Relaxed structures from a DFT study of gaseous EtCHO; name: propanal

They can include metastable forms and fragments. An ion may have rearranged or come apart. Learned potentials proposed many of the starting structures.

The neutral form of the molecule with SMILES CCC=O (3 C, 6 H and 1 O atoms, singlet), relaxed in ωB97X-D3(BJ):
10
pbc="F F F"
C -1.177 0.107 -0.074
C 0.212 -0.493 -0.229
C 1.315 0.366 0.331
O 1.149 1.435 0.86
H -1.412 0.273 0.979
H -1.24 1.074 -0.577
H -1.934 -0.555 -0.498
H 0.29 -1.472 0.261
H 0.459 -0.68 -1.282
H 2.338 -0.055 0.228

The cation of the molecule with SMILES CCC=O (3 C, 6 H and 1 O atoms, charge +1, doublet), relaxed in ωB97X-D3(BJ):
10
pbc="F F F"
C -1.203 0.119 -0.061
C 0.173 -0.487 -0.238
C 1.332 0.353 0.323
O 1.211 1.409 0.857
H -1.456 0.246 0.992
H -1.293 1.076 -0.576
H -1.922 -0.574 -0.502
H 0.317 -1.452 0.268
H 0.478 -0.631 -1.285
H 2.364 -0.059 0.221

The neutral form of the molecule with SMILES CC[C]=O (3 C, 5 H and 1 O atoms, doublet), relaxed in ωB97X-D3(BJ):
9
pbc="F F F"
C -0.876 0.32 0.097
C 0.302 -0.646 -0.009
C 1.638 0.046 -0.21
O 1.854 1.201 -0.29
H -0.744 1 0.94
H -1.807 -0.233 0.24
H -0.966 0.923 -0.808
H 0.41 -1.267 0.885
H 0.191 -1.344 -0.845

The cation of the molecule with SMILES CC[C]=O (3 C, 5 H and 1 O atoms, charge +1, singlet), relaxed in ωB97X-D3(BJ):
9
pbc="F F F"
C -0.988 0.153 -0.266
C 0.307 -0.431 0.35
C 1.454 0.359 -0.016
O 2.323 0.987 -0.315
H -1.174 1.163 0.097
H -1.804 -0.494 0.054
H -0.94 0.149 -1.354
H 0.295 -0.438 1.448
H 0.528 -1.448 0.001

The anion of the molecule with SMILES CC[C]=O (3 C, 5 H and 1 O atoms, charge -1, singlet), relaxed in ωB97X-D3(BJ):
9
pbc="F F F"
C -0.968 -0.377 -0.299
C 0.22 0.41 0.244
C 1.533 -0.466 0.317
O 2.565 0.184 0.13
H -1.086 -1.305 0.271
H -0.792 -0.665 -1.342
H -1.91 0.183 -0.258
H 0.415 1.321 -0.347
H 0.025 0.716 1.283

The neutral form of the molecule with SMILES C[CH]C=O (3 C, 5 H and 1 O atoms, doublet), relaxed in ωB97X-D3(BJ):
9
pbc="F F F"
C -1.044 -0.332 -0.353
C 0.009 0.497 0.281
C 1.387 0.118 0.287
O 1.809 -0.916 -0.228
H -1.569 0.239 -1.127
H -0.613 -1.229 -0.796
H -1.802 -0.621 0.385
H -0.263 1.431 0.764
H 2.086 0.813 0.787

The cation of the molecule with SMILES C[CH]C=O (3 C, 5 H and 1 O atoms, charge +1, singlet), relaxed in ωB97X-D3(BJ):
9
pbc="F F F"
C -1.091 -0.079 0.263
C 0.259 -0.405 -0.252
C 1.322 0.554 -0.333
O 1.519 -0.009 0.74
H -1.144 0.913 0.712
H -1.416 -0.842 0.972
H -1.767 -0.117 -0.6
H 0.47 -1.385 -0.672
H 1.847 1.371 -0.83

The anion of the molecule with SMILES C[CH]C=O (3 C, 5 H and 1 O atoms, charge -1, singlet), relaxed in ωB97X-D3(BJ):
9
pbc="F F F"
C -1.06 -0.321 -0.336
C 0.033 0.505 0.287
C 1.354 0.117 0.266
O 1.886 -0.923 -0.236
H -1.587 0.194 -1.157
H -0.612 -1.228 -0.754
H -1.835 -0.634 0.382
H -0.219 1.446 0.773
H 2.039 0.845 0.775

The neutral form of the molecule with SMILES [CH2]CC=O (3 C, 5 H and 1 O atoms, doublet), relaxed in ωB97X-D3(BJ):
9
pbc="F F F"
C 0.891 -0.336 -0.896
C 0.311 0.235 0.343
C -1.183 0.064 0.48
O -1.891 -0.482 -0.324
H 1.954 -0.262 -1.084
H 0.251 -0.828 -1.616
H 0.516 1.314 0.437
H 0.764 -0.197 1.25
H -1.614 0.492 1.41

The cation of the molecule with SMILES [CH2]CC=O (3 C, 5 H and 1 O atoms, charge +1, singlet), relaxed in ωB97X-D3(BJ):
9
pbc="F F F"
C 0.888 0.216 0.425
C 0.459 0.243 -0.865
C -1.155 -0.4 0.377
O -1.297 -1.532 0.399
H 0.832 1.099 1.057
H 1.366 -0.667 0.839
H 0.048 1.15 -1.303
H 0.58 -0.618 -1.516
H -1.722 0.511 0.587

The anion of the molecule with SMILES [CH2]CC=O (3 C, 5 H and 1 O atoms, charge -1, singlet), relaxed in ωB97X-D3(BJ):
9
pbc="F F F"
C -1.261 -0.233 -0.222
C -0.048 0.705 -0.162
C 1.035 -0.19 0.318
O 1.498 -0.244 1.456
H -1.392 -0.774 0.723
H -1.18 -0.954 -1.048
H -0.18 1.542 0.533
H 0.18 1.099 -1.16
H 1.349 -0.95 -0.435
